Relaxed crystal structures

Sr16Cu7FeO28 (P1), relaxed in r2SCAN+U:
{"group": "P1", "cell": {"a": 8.665, "b": 10.745, "c": 8.674, "alpha": 71.79, "beta": 78.01, "gamma": 71.94}, "sites": [["Sr", "1a", 0.5321, 0.7945, 0.7552], ["Sr", "1a", 0.9677, 0.2029, 0.7468], ["Sr", "1a", 0.4847, 0.7057, 0.2224], ["Sr", "1a", 0.0045, 0.2893, 0.2857], ["Sr", "1a", 0.7736, 0.5576, 0.5209], ["Sr", "1a", 0.7205, 0.4347, 0.9923], ["Sr", "1a", 0.7322, 0.9433, 0.9753], ["Sr", "1a", 0.758, 0.0558, 0.5293], ["Sr", "1a", 0.0294, 0.7961, 0.2619], ["Sr", "1a", 0.4661, 0.2005, 0.2477], ["Sr", "1a", 0.9961, 0.704, 0.7174], ["Sr", "1a", 0.5024, 0.2923, 0.7833], ["Sr", "1a", 0.28, 0.5584, 0.01], ["Sr", "1a", 0.2213, 0.4357, 0.4934], ["Sr", "1a", 0.241, 0.9389, 0.4738], ["Sr", "1a", 0.2577, 0.0597, 0.0275], ["Fe", "1a", 0.8694, 0.6235, 0.1322], ["Cu", "1a", 0.6197, 0.3832, 0.3805], ["Cu", "1a", 0.6281, 0.8777, 0.3714], ["Cu", "1a", 0.8694, 0.1141, 0.1314], ["Cu", "1a", 0.3784, 0.6145, 0.623], ["Cu", "1a", 0.119, 0.3834, 0.8817], ["Cu", "1a", 0.1265, 0.8834, 0.8731], ["Cu", "1a", 0.3699, 0.1138, 0.6309], ["O", "1a", -0.0062, -0.0044, 0.0048], ["O", "1a", 0.7504, 0.498, 0.2503], ["O", "1a", 0.7444, 0.2214, 0.257], ["O", "1a", 0.7587, 0.7613, 0.2396], ["O", "1a", 0.9935, 0.2752, 0.0071], ["O", "1a", 0.5043, 0.723, 0.4975], ["O", "1a", 0.2864, 0.8091, 0.0216], ["O", "1a", 0.2074, 0.1872, 0.483], ["O", "1a", 0.7317, 0.6834, 0.9648], ["O", "1a", 0.7666, 0.3103, 0.5427], ["O", "1a", 0.0325, 0.5316, 0.275], ["O", "1a", 0.4622, 0.4642, 0.229], ["O", "1a", 0.4726, 0.9641, 0.2085], ["O", "1a", 0.0208, 0.0332, 0.2889], ["O", "1a", 0.4966, -0.001, 0.5039], ["O", "1a", 0.2498, 0.4979, 0.7509], ["O", "1a", 0.2445, 0.223, 0.7558], ["O", "1a", 0.2531, 0.7763, 0.7473], ["O", "1a", 0.4947, 0.2753, 0.5049], ["O", "1a", 0.0047, 0.7147, 0.9987], ["O", "1a", 0.7967, 0.8049, 0.5213], ["O", "1a", 0.7074, 0.1884, 0.9837], ["O", "1a", 0.232, 0.6874, 0.4602], ["O", "1a", 0.2657, 0.3111, 0.0435], ["O", "1a", 0.5362, 0.5335, 0.7746], ["O", "1a", 0.961, 0.4634, 0.731], ["O", "1a", 0.9747, 0.9633, 0.7166], ["O", "1a", 0.5229, 0.033, 0.7881]]}

Sr16Cu7CrO28 (P1), relaxed in r2SCAN+U:
{"group": "P1", "cell": {"a": 8.69, "b": 10.703, "c": 8.701, "alpha": 71.84, "beta": 77.79, "gamma": 72.22}, "sites": [["Sr", "1a", 0.5321, 0.7945, 0.7552], ["Sr", "1a", 0.9676, 0.2005, 0.7477], ["Sr", "1a", 0.4822, 0.705, 0.2186], ["Sr", "1a", 0.0078, 0.2902, 0.2855], ["Sr", "1a", 0.7769, 0.554, 0.5243], ["Sr", "1a", 0.7229, 0.4363, 0.9899], ["Sr", "1a", 0.7264, 0.9443, 0.9707], ["Sr", "1a", 0.7595, 0.0552, 0.5278], ["Sr", "1a", 0.033, 0.7924, 0.2655], ["Sr", "1a", 0.4678, 0.2005, 0.2463], ["Sr", "1a", 0.997, 0.703, 0.7141], ["Sr", "1a", 0.5028, 0.2922, 0.7818], ["Sr", "1a", 0.2855, 0.5559, 0.0078], ["Sr", "1a", 0.2218, 0.4358, 0.4935], ["Sr", "1a", 0.2423, 0.9378, 0.4733], ["Sr", "1a", 0.256, 0.0587, 0.0282], ["Cr", "1a", 0.8611, 0.6301, 0.1407], ["Cu", "1a", 0.6237, 0.3807, 0.378], ["Cu", "1a", 0.6267, 0.8781, 0.3717], ["Cu", "1a", 0.8696, 0.1121, 0.1311], ["Cu", "1a", 0.3804, 0.6138, 0.6219], ["Cu", "1a", 0.1201, 0.3822, 0.8823], ["Cu", "1a", 0.1243, 0.8807, 0.8742], ["Cu", "1a", 0.3699, 0.1139, 0.6294], ["O", "1a", -0.0118, -0.0105, 0.0073], ["O", "1a", 0.759, 0.4923, 0.2425], ["O", "1a", 0.7459, 0.2195, 0.2566], ["O", "1a", 0.763, 0.763, 0.2334], ["O", "1a", 0.995, 0.273, 0.0078], ["O", "1a", 0.5087, 0.7201, 0.4937], ["O", "1a", 0.2805, 0.8075, 0.0236], ["O", "1a", 0.209, 0.1857, 0.483], ["O", "1a", 0.7119, 0.6962, 0.9698], ["O", "1a", 0.7687, 0.3084, 0.5414], ["O", "1a", 0.0255, 0.5379, 0.2958], ["O", "1a", 0.4658, 0.4621, 0.2287], ["O", "1a", 0.4726, 0.9631, 0.2082], ["O", "1a", 0.0218, 0.0324, 0.2877], ["O", "1a", 0.4983, -0.0004, 0.5012], ["O", "1a", 0.2521, 0.4962, 0.7491], ["O", "1a", 0.2433, 0.2209, 0.7559], ["O", "1a", 0.254, 0.7768, 0.7462], ["O", "1a", 0.4965, 0.2751, 0.504], ["O", "1a", 0.0113, 0.6888, 0.9931], ["O", "1a", 0.7954, 0.8055, 0.5187], ["O", "1a", 0.7081, 0.1883, 0.983], ["O", "1a", 0.234, 0.6878, 0.4613], ["O", "1a", 0.2665, 0.3101, 0.0432], ["O", "1a", 0.5371, 0.5325, 0.7731], ["O", "1a", 0.9607, 0.4622, 0.7353], ["O", "1a", 0.9738, 0.9601, 0.7182], ["O", "1a", 0.5204, 0.0352, 0.7854]]}

Sr16Cu7MoO28 (P1), relaxed in r2SCAN+U:
{"group": "P1", "cell": {"a": 8.746, "b": 10.787, "c": 8.8, "alpha": 71.46, "beta": 77.85, "gamma": 72.76}, "sites": [["Sr", "1a", 0.5321, 0.7945, 0.7552], ["Sr", "1a", 0.9705, 0.1984, 0.7531], ["Sr", "1a", 0.4626, 0.7057, 0.2334], ["Sr", "1a", 0.0114, 0.2723, 0.2904], ["Sr", "1a", 0.7694, 0.5484, 0.55], ["Sr", "1a", 0.7289, 0.4172, 0.9973], ["Sr", "1a", 0.7178, 0.9656, 0.9708], ["Sr", "1a", 0.7583, 0.0544, 0.5319], ["Sr", "1a", 0.0343, 0.8109, 0.2749], ["Sr", "1a", 0.4721, 0.1986, 0.2518], ["Sr", "1a", 1.0133, 0.7011, 0.6996], ["Sr", "1a", 0.5017, 0.2945, 0.7838], ["Sr", "1a", 0.3051, 0.5511, -0.0014], ["Sr", "1a", 0.2229, 0.434, 0.5013], ["Sr", "1a", 0.2515, 0.9352, 0.4793], ["Sr", "1a", 0.2574, 0.0604, 0.0312], ["Mo", "1a", 0.8633, 0.6239, 0.1424], ["Cu", "1a", 0.6208, 0.3774, 0.3862], ["Cu", "1a", 0.6286, 0.8747, 0.3758], ["Cu", "1a", 0.8739, 0.1131, 0.1344], ["Cu", "1a", 0.3863, 0.6138, 0.6237], ["Cu", "1a", 0.1256, 0.3794, 0.8855], ["Cu", "1a", 0.123, 0.8772, 0.8803], ["Cu", "1a", 0.3702, 0.1136, 0.633], ["O", "1a", -0.002, -0.0086, 0.0041], ["O", "1a", 0.7565, 0.4923, 0.2504], ["O", "1a", 0.7454, 0.219, 0.2661], ["O", "1a", 0.7957, 0.7779, 0.2051], ["O", "1a", 1.0003, 0.2685, 0.0127], ["O", "1a", 0.5228, 0.7197, 0.4867], ["O", "1a", 0.2727, 0.7994, 0.0337], ["O", "1a", 0.2103, 0.1847, 0.4864], ["O", "1a", 0.7102, 0.6992, 0.9893], ["O", "1a", 0.7682, 0.3091, 0.5455], ["O", "1a", 0.0115, 0.5493, 0.2985], ["O", "1a", 0.4661, 0.462, 0.2349], ["O", "1a", 0.4802, 0.9585, 0.2115], ["O", "1a", 0.0387, 0.03, 0.298], ["O", "1a", 0.4979, -0.0005, 0.5091], ["O", "1a", 0.2585, 0.4897, 0.7486], ["O", "1a", 0.2443, 0.2187, 0.7585], ["O", "1a", 0.2533, 0.7714, 0.754], ["O", "1a", 0.4925, 0.2742, 0.5116], ["O", "1a", 0.0221, 0.5986, 0.9852], ["O", "1a", 0.7971, 0.8033, 0.5197], ["O", "1a", 0.706, 0.1938, 0.9763], ["O", "1a", 0.2307, 0.6891, 0.4589], ["O", "1a", 0.2742, 0.3061, 0.0467], ["O", "1a", 0.5478, 0.5307, 0.787], ["O", "1a", 0.9657, 0.4586, 0.7368], ["O", "1a", 0.9672, 0.9496, 0.7324], ["O", "1a", 0.5177, 0.0329, 0.7896]]}

Sr16Cu7NiO28 (P1), relaxed in r2SCAN+U:
{"group": "P1", "cell": {"a": 8.667, "b": 10.733, "c": 8.643, "alpha": 72.07, "beta": 78.08, "gamma": 71.64}, "sites": [["Sr", "1a", 0.5321, 0.7945, 0.7552], ["Sr", "1a", 0.9682, 0.2052, 0.7446], ["Sr", "1a", 0.4929, 0.7046, 0.2168], ["Sr", "1a", 0.0047, 0.2955, 0.2827], ["Sr", "1a", 0.778, 0.5582, 0.5126], ["Sr", "1a", 0.7221, 0.4402, 0.9908], ["Sr", "1a", 0.7408, 0.9399, 0.9693], ["Sr", "1a", 0.7608, 0.061, 0.5253], ["Sr", "1a", 0.0342, 0.7943, 0.254], ["Sr", "1a", 0.469, 0.2057, 0.2437], ["Sr", "1a", 0.9949, 0.7061, 0.7177], ["Sr", "1a", 0.5055, 0.2946, 0.7812], ["Sr", "1a", 0.2769, 0.5615, 0.0096], ["Sr", "1a", 0.2226, 0.4397, 0.4894], ["Sr", "1a", 0.2404, 0.939, 0.4721], ["Sr", "1a", 0.2603, 0.0607, 0.0267], ["Ni", "1a", 0.8711, 0.6249, 0.1292], ["Cu", "1a", 0.6197, 0.3854, 0.3794], ["Cu", "1a", 0.6297, 0.8807, 0.3692], ["Cu", "1a", 0.8718, 0.116, 0.1284], ["Cu", "1a", 0.3798, 0.6153, 0.6208], ["Cu", "1a", 0.1213, 0.3846, 0.8785], ["Cu", "1a", 0.1289, 0.8851, 0.8695], ["Cu", "1a", 0.3725, 0.1152, 0.6274], ["O", "1a", 0.0001, 0.0007, -0.0011], ["O", "1a", 0.7495, 0.4984, 0.2508], ["O", "1a", 0.7466, 0.2242, 0.2539], ["O", "1a", 0.759, 0.7722, 0.2387], ["O", "1a", 0.9961, 0.2773, 0.0038], ["O", "1a", 0.5058, 0.7223, 0.4951], ["O", "1a", 0.2909, 0.8117, 0.017], ["O", "1a", 0.2104, 0.188, 0.481], ["O", "1a", 0.7276, 0.6919, 0.9612], ["O", "1a", 0.7674, 0.3108, 0.5419], ["O", "1a", 0.0341, 0.537, 0.2775], ["O", "1a", 0.462, 0.4656, 0.2273], ["O", "1a", 0.4785, 0.9629, 0.2117], ["O", "1a", 0.0233, 0.0351, 0.2863], ["O", "1a", 0.504, -0.0009, 0.4958], ["O", "1a", 0.25, 0.5004, 0.7494], ["O", "1a", 0.2464, 0.2229, 0.7539], ["O", "1a", 0.2544, 0.7767, 0.7442], ["O", "1a", 0.496, 0.276, 0.5027], ["O", "1a", 0.0044, 0.7226, 0.996], ["O", "1a", 0.792, 0.8091, 0.5155], ["O", "1a", 0.7092, 0.1893, 0.9816], ["O", "1a", 0.2327, 0.6892, 0.4588], ["O", "1a", 0.2684, 0.3115, 0.0403], ["O", "1a", 0.5371, 0.5345, 0.7727], ["O", "1a", 0.9631, 0.4653, 0.7285], ["O", "1a", 0.9774, 0.9658, 0.7111], ["O", "1a", 0.5235, 0.0349, 0.7849]]}

Sr2CrO4 (Immm), relaxed in r2SCAN+U:
{"group": "Immm", "cell": {"a": 3.773, "b": 3.904, "c": 12.386}, "sites": [["Sr", "4i", 0, 0, 0.3577], ["Cr", "2a", 0, 0, 0], ["O", "2b", 0, 0.5, 0.5], ["O", "2d", 0.5, 0, 0.5], ["O", "4i", 0, 0, 0.1551]]}

Sr16Cu7MnO28 (P1), relaxed in r2SCAN+U:
{"group": "P1", "cell": {"a": 8.676, "b": 10.741, "c": 8.663, "alpha": 71.98, "beta": 77.99, "gamma": 71.76}, "sites": [["Sr", "1a", 0.5321, 0.7945, 0.7552], ["Sr", "1a", 0.9684, 0.2029, 0.7461], ["Sr", "1a", 0.4856, 0.7041, 0.2201], ["Sr", "1a", 0.0045, 0.2904, 0.2858], ["Sr", "1a", 0.7753, 0.5554, 0.5206], ["Sr", "1a", 0.7202, 0.4359, 0.992], ["Sr", "1a", 0.735, 0.9429, 0.9712], ["Sr", "1a", 0.759, 0.0573, 0.5272], ["Sr", "1a", 0.0329, 0.7953, 0.259], ["Sr", "1a", 0.4672, 0.2019, 0.2462], ["Sr", "1a", 0.996, 0.7053, 0.7166], ["Sr", "1a", 0.5033, 0.2928, 0.7819], ["Sr", "1a", 0.2793, 0.5599, 0.0088], ["Sr", "1a", 0.2217, 0.4366, 0.4921], ["Sr", "1a", 0.2414, 0.9389, 0.4729], ["Sr", "1a", 0.2594, 0.0596, 0.0268], ["Mn", "1a", 0.8676, 0.6269, 0.1334], ["Cu", "1a", 0.6196, 0.3836, 0.3801], ["Cu", "1a", 0.6286, 0.8775, 0.3707], ["Cu", "1a", 0.8706, 0.1145, 0.1299], ["Cu", "1a", 0.3794, 0.6146, 0.6216], ["Cu", "1a", 0.1198, 0.3839, 0.8809], ["Cu", "1a", 0.1276, 0.8841, 0.871], ["Cu", "1a", 0.371, 0.114, 0.6294], ["O", "1a", -0.0049, -0.0037, 0.0032], ["O", "1a", 0.7502, 0.4961, 0.2503], ["O", "1a", 0.7452, 0.2218, 0.2558], ["O", "1a", 0.7616, 0.7585, 0.236], ["O", "1a", 0.9946, 0.2761, 0.0064], ["O", "1a", 0.5061, 0.7219, 0.4956], ["O", "1a", 0.288, 0.8102, 0.0194], ["O", "1a", 0.2087, 0.187, 0.4824], ["O", "1a", 0.7276, 0.687, 0.9652], ["O", "1a", 0.767, 0.3098, 0.5428], ["O", "1a", 0.0308, 0.5339, 0.2787], ["O", "1a", 0.4618, 0.4644, 0.2281], ["O", "1a", 0.4772, 0.9624, 0.2075], ["O", "1a", 0.0224, 0.0336, 0.2873], ["O", "1a", 0.499, -0.0012, 0.5008], ["O", "1a", 0.2498, 0.499, 0.7497], ["O", "1a", 0.2451, 0.2225, 0.7554], ["O", "1a", 0.2545, 0.7768, 0.7449], ["O", "1a", 0.4953, 0.2753, 0.5037], ["O", "1a", 0.0052, 0.7162, 0.9971], ["O", "1a", 0.797, 0.8055, 0.5165], ["O", "1a", 0.7084, 0.1886, 0.9825], ["O", "1a", 0.233, 0.6879, 0.4591], ["O", "1a", 0.2667, 0.3115, 0.0422], ["O", "1a", 0.5365, 0.5334, 0.7733], ["O", "1a", 0.9616, 0.4639, 0.7313], ["O", "1a", 0.9758, 0.9645, 0.7137], ["O", "1a", 0.5236, 0.0337, 0.7863]]}

Sr16Cu7TiO28 (P1), relaxed in r2SCAN+U:
{"group": "P1", "cell": {"a": 8.701, "b": 10.761, "c": 8.685, "alpha": 72.01, "beta": 77.98, "gamma": 71.78}, "sites": [["Sr", "1a", 0.5321, 0.7945, 0.7552], ["Sr", "1a", 0.9684, 0.2019, 0.747], ["Sr", "1a", 0.4796, 0.7042, 0.2231], ["Sr", "1a", 0.0032, 0.2886, 0.2887], ["Sr", "1a", 0.7726, 0.5534, 0.5274], ["Sr", "1a", 0.718, 0.434, 0.9935], ["Sr", "1a", 0.7302, 0.949, 0.9708], ["Sr", "1a", 0.7575, 0.0562, 0.5284], ["Sr", "1a", 0.0326, 0.7988, 0.2625], ["Sr", "1a", 0.465, 0.2013, 0.2479], ["Sr", "1a", 0.9963, 0.7048, 0.716], ["Sr", "1a", 0.5009, 0.2928, 0.782], ["Sr", "1a", 0.2812, 0.5586, 0.0085], ["Sr", "1a", 0.221, 0.4348, 0.4935], ["Sr", "1a", 0.2414, 0.9395, 0.4739], ["Sr", "1a", 0.2575, 0.0599, 0.0272], ["Ti", "1a", 0.8654, 0.6299, 0.1357], ["Cu", "1a", 0.6185, 0.3816, 0.3816], ["Cu", "1a", 0.6266, 0.8781, 0.3719], ["Cu", "1a", 0.8694, 0.1143, 0.1307], ["Cu", "1a", 0.3785, 0.6144, 0.6221], ["Cu", "1a", 0.119, 0.3835, 0.8818], ["Cu", "1a", 0.1264, 0.8832, 0.8723], ["Cu", "1a", 0.3698, 0.1133, 0.6308], ["O", "1a", -0.0079, -0.0053, 0.0051], ["O", "1a", 0.745, 0.4961, 0.2561], ["O", "1a", 0.7438, 0.2208, 0.2569], ["O", "1a", 0.7615, 0.7639, 0.2344], ["O", "1a", 0.9933, 0.2767, 0.0084], ["O", "1a", 0.506, 0.721, 0.496], ["O", "1a", 0.2854, 0.8097, 0.0219], ["O", "1a", 0.2075, 0.1856, 0.484], ["O", "1a", 0.7274, 0.6799, 0.9626], ["O", "1a", 0.7658, 0.3083, 0.5444], ["O", "1a", 0.0331, 0.526, 0.2804], ["O", "1a", 0.4615, 0.463, 0.2295], ["O", "1a", 0.4724, 0.9637, 0.2079], ["O", "1a", 0.021, 0.0335, 0.2879], ["O", "1a", 0.4979, -0.0011, 0.5023], ["O", "1a", 0.2489, 0.4988, 0.7499], ["O", "1a", 0.2438, 0.2218, 0.7564], ["O", "1a", 0.2559, 0.7787, 0.7439], ["O", "1a", 0.4942, 0.2741, 0.5047], ["O", "1a", 0.011, 0.711, 0.9927], ["O", "1a", 0.7972, 0.8048, 0.5187], ["O", "1a", 0.7074, 0.1887, 0.983], ["O", "1a", 0.2325, 0.6879, 0.4596], ["O", "1a", 0.2666, 0.311, 0.0417], ["O", "1a", 0.5355, 0.5322, 0.7732], ["O", "1a", 0.9616, 0.4619, 0.7322], ["O", "1a", 0.9742, 0.9639, 0.7155], ["O", "1a", 0.5225, 0.0336, 0.7872]]}

Sr16Cu7CoO28 (P1), relaxed in r2SCAN+U:
{"group": "P1", "cell": {"a": 8.66, "b": 10.719, "c": 8.683, "alpha": 71.69, "beta": 77.9, "gamma": 72.17}, "sites": [["Sr", "1a", 0.5321, 0.7945, 0.7552], ["Sr", "1a", 0.9676, 0.2024, 0.7471], ["Sr", "1a", 0.4871, 0.7068, 0.2203], ["Sr", "1a", 0.0077, 0.2896, 0.2848], ["Sr", "1a", 0.7761, 0.5592, 0.5182], ["Sr", "1a", 0.7227, 0.4359, 0.9896], ["Sr", "1a", 0.7307, 0.9409, 0.9765], ["Sr", "1a", 0.7591, 0.0555, 0.5294], ["Sr", "1a", 0.0287, 0.7934, 0.2634], ["Sr", "1a", 0.4677, 0.2002, 0.2474], ["Sr", "1a", 0.9959, 0.7033, 0.7167], ["Sr", "1a", 0.5032, 0.2921, 0.7836], ["Sr", "1a", 0.2822, 0.5571, 0.0107], ["Sr", "1a", 0.2221, 0.4361, 0.4939], ["Sr", "1a", 0.2416, 0.9379, 0.4737], ["Sr", "1a", 0.2571, 0.0591, 0.0283], ["Co", "1a", 0.8708, 0.6205, 0.1315], ["Cu", "1a", 0.6223, 0.3828, 0.3791], ["Cu", "1a", 0.6285, 0.8781, 0.3712], ["Cu", "1a", 0.8697, 0.1134, 0.1318], ["Cu", "1a", 0.379, 0.6143, 0.6233], ["Cu", "1a", 0.1196, 0.3829, 0.8821], ["Cu", "1a", 0.1259, 0.8827, 0.874], ["Cu", "1a", 0.3703, 0.114, 0.6307], ["O", "1a", -0.0076, -0.0063, 0.0059], ["O", "1a", 0.7561, 0.4975, 0.2454], ["O", "1a", 0.7456, 0.2213, 0.257], ["O", "1a", 0.7584, 0.7619, 0.2404], ["O", "1a", 0.9942, 0.274, 0.0073], ["O", "1a", 0.5052, 0.7228, 0.4969], ["O", "1a", 0.2844, 0.8081, 0.0227], ["O", "1a", 0.2085, 0.1867, 0.4832], ["O", "1a", 0.7237, 0.6898, 0.9652], ["O", "1a", 0.7684, 0.3109, 0.5409], ["O", "1a", 0.0324, 0.5337, 0.2836], ["O", "1a", 0.4654, 0.4641, 0.2283], ["O", "1a", 0.4723, 0.9645, 0.2091], ["O", "1a", 0.0213, 0.0329, 0.289], ["O", "1a", 0.4973, -0.0007, 0.5036], ["O", "1a", 0.2506, 0.4973, 0.7518], ["O", "1a", 0.2446, 0.2226, 0.7559], ["O", "1a", 0.2523, 0.7754, 0.7486], ["O", "1a", 0.496, 0.2757, 0.5048], ["O", "1a", 0.0046, 0.7071, 0.9994], ["O", "1a", 0.7962, 0.8056, 0.5216], ["O", "1a", 0.7079, 0.1884, 0.984], ["O", "1a", 0.2321, 0.6875, 0.4615], ["O", "1a", 0.266, 0.3106, 0.0443], ["O", "1a", 0.5366, 0.5334, 0.7747], ["O", "1a", 0.9611, 0.4633, 0.7322], ["O", "1a", 0.9745, 0.9616, 0.7181], ["O", "1a", 0.5222, 0.0338, 0.7877]]}

Sr16Cu7WO28 (P1), relaxed in r2SCAN+U:
{"group": "P1", "cell": {"a": 8.792, "b": 10.774, "c": 8.777, "alpha": 72.12, "beta": 77.75, "gamma": 72.13}, "sites": [["Sr", "1a", 0.5321, 0.7945, 0.7552], ["Sr", "1a", 0.9721, 0.1984, 0.7532], ["Sr", "1a", 0.4603, 0.7016, 0.2331], ["Sr", "1a", 0.007, 0.2761, 0.2971], ["Sr", "1a", 0.7692, 0.5433, 0.5519], ["Sr", "1a", 0.7238, 0.4221, 0.9982], ["Sr", "1a", 0.7137, 0.9649, 0.9741], ["Sr", "1a", 0.7517, 0.0566, 0.5378], ["Sr", "1a", 0.032, 0.8096, 0.276], ["Sr", "1a", 0.465, 0.2019, 0.2566], ["Sr", "1a", 1.0114, 0.702, 0.6977], ["Sr", "1a", 0.5016, 0.2939, 0.7809], ["Sr", "1a", 0.3055, 0.5511, -0.0026], ["Sr", "1a", 0.2258, 0.4318, 0.5004], ["Sr", "1a", 0.2499, 0.9363, 0.4776], ["Sr", "1a", 0.2566, 0.0623, 0.0306], ["W", "1a", 0.8635, 0.6283, 0.1418], ["Cu", "1a", 0.6235, 0.3743, 0.3841], ["Cu", "1a", 0.6257, 0.8759, 0.377], ["Cu", "1a", 0.8702, 0.1141, 0.1375], ["Cu", "1a", 0.3845, 0.6141, 0.6234], ["Cu", "1a", 0.1233, 0.3816, 0.8873], ["Cu", "1a", 0.1212, 0.8791, 0.8804], ["Cu", "1a", 0.3674, 0.112, 0.6363], ["O", "1a", -0.0101, -0.0082, 0.0099], ["O", "1a", 0.7661, 0.4908, 0.2417], ["O", "1a", 0.744, 0.2198, 0.2666], ["O", "1a", 0.788, 0.7808, 0.2117], ["O", "1a", 0.9977, 0.2732, 0.0159], ["O", "1a", 0.5219, 0.7166, 0.4866], ["O", "1a", 0.2706, 0.8035, 0.0314], ["O", "1a", 0.2064, 0.1826, 0.4891], ["O", "1a", 0.7095, 0.699, 0.9899], ["O", "1a", 0.7802, 0.3045, 0.5504], ["O", "1a", 0.011, 0.5499, 0.2987], ["O", "1a", 0.4648, 0.4663, 0.2231], ["O", "1a", 0.4744, 0.961, 0.2129], ["O", "1a", 0.0235, 0.0354, 0.2949], ["O", "1a", 0.4951, -0.0034, 0.5112], ["O", "1a", 0.257, 0.4896, 0.7481], ["O", "1a", 0.2415, 0.2188, 0.7619], ["O", "1a", 0.2538, 0.7762, 0.7507], ["O", "1a", 0.4908, 0.2697, 0.5135], ["O", "1a", 0.025, 0.627, 0.9808], ["O", "1a", 0.7953, 0.8053, 0.5208], ["O", "1a", 0.7074, 0.1909, 0.9909], ["O", "1a", 0.2282, 0.6918, 0.4587], ["O", "1a", 0.2722, 0.3081, 0.0465], ["O", "1a", 0.5463, 0.5291, 0.7852], ["O", "1a", 0.9635, 0.4618, 0.741], ["O", "1a", 0.9668, 0.9506, 0.7333], ["O", "1a", 0.5159, 0.0311, 0.7945]]}

Sr16Cu7FeO28 (P1), relaxed in HSE06:
{"group": "P1", "cell": {"a": 8.662, "b": 10.742, "c": 8.674, "alpha": 71.78, "beta": 78.56, "gamma": 71.99}, "sites": [["Sr", "1a", 0.5321, 0.7945, 0.7552], ["Sr", "1a", 0.9642, 0.2053, 0.7496], ["Sr", "1a", 0.4831, 0.7086, 0.2233], ["Sr", "1a", 0.0017, 0.2897, 0.2885], ["Sr", "1a", 0.7732, 0.5601, 0.5224], ["Sr", "1a", 0.7181, 0.4351, 0.9951], ["Sr", "1a", 0.7285, 0.9441, 0.9772], ["Sr", "1a", 0.7558, 0.0571, 0.532], ["Sr", "1a", 0.028, 0.7959, 0.265], ["Sr", "1a", 0.4635, 0.2023, 0.2503], ["Sr", "1a", 0.9953, 0.7065, 0.7183], ["Sr", "1a", 0.5, 0.2921, 0.7861], ["Sr", "1a", 0.2795, 0.5606, 0.0116], ["Sr", "1a", 0.2186, 0.4355, 0.496], ["Sr", "1a", 0.2408, 0.9392, 0.4741], ["Sr", "1a", 0.2549, 0.0618, 0.0307], ["Fe", "1a", 0.8663, 0.6244, 0.1354], ["Cu", "1a", 0.6184, 0.3866, 0.3819], ["Cu", "1a", 0.6268, 0.88, 0.3727], ["Cu", "1a", 0.8678, 0.1131, 0.1332], ["Cu", "1a", 0.3766, 0.6135, 0.6254], ["Cu", "1a", 0.1182, 0.3863, 0.8828], ["Cu", "1a", 0.1229, 0.886, 0.8765], ["Cu", "1a", 0.3681, 0.1131, 0.6325], ["O", "1a", -0.0092, -0.004, 0.0077], ["O", "1a", 0.7488, 0.4989, 0.252], ["O", "1a", 0.7442, 0.2176, 0.2576], ["O", "1a", 0.7576, 0.7634, 0.2408], ["O", "1a", 0.9932, 0.2817, 0.0077], ["O", "1a", 0.5015, 0.7191, 0.5011], ["O", "1a", 0.2803, 0.8113, 0.0252], ["O", "1a", 0.2082, 0.1869, 0.4847], ["O", "1a", 0.7284, 0.6836, 0.97], ["O", "1a", 0.7653, 0.3135, 0.5418], ["O", "1a", 0.0275, 0.5327, 0.2784], ["O", "1a", 0.4631, 0.4659, 0.2304], ["O", "1a", 0.4699, 0.9664, 0.2099], ["O", "1a", 0.019, 0.0341, 0.2885], ["O", "1a", 0.4938, 0.0007, 0.5066], ["O", "1a", 0.2486, 0.4989, 0.7525], ["O", "1a", 0.2437, 0.2192, 0.7565], ["O", "1a", 0.2497, 0.7833, 0.7506], ["O", "1a", 0.4938, 0.2822, 0.5057], ["O", "1a", 0.0022, 0.7095, 1.0018], ["O", "1a", 0.795, 0.8066, 0.5243], ["O", "1a", 0.7084, 0.1882, 0.9852], ["O", "1a", 0.2308, 0.6867, 0.4648], ["O", "1a", 0.2646, 0.3142, 0.0425], ["O", "1a", 0.5322, 0.5345, 0.7766], ["O", "1a", 0.9621, 0.4646, 0.7328], ["O", "1a", 0.9718, 0.9648, 0.7218], ["O", "1a", 0.5205, 0.0341, 0.7874]]}
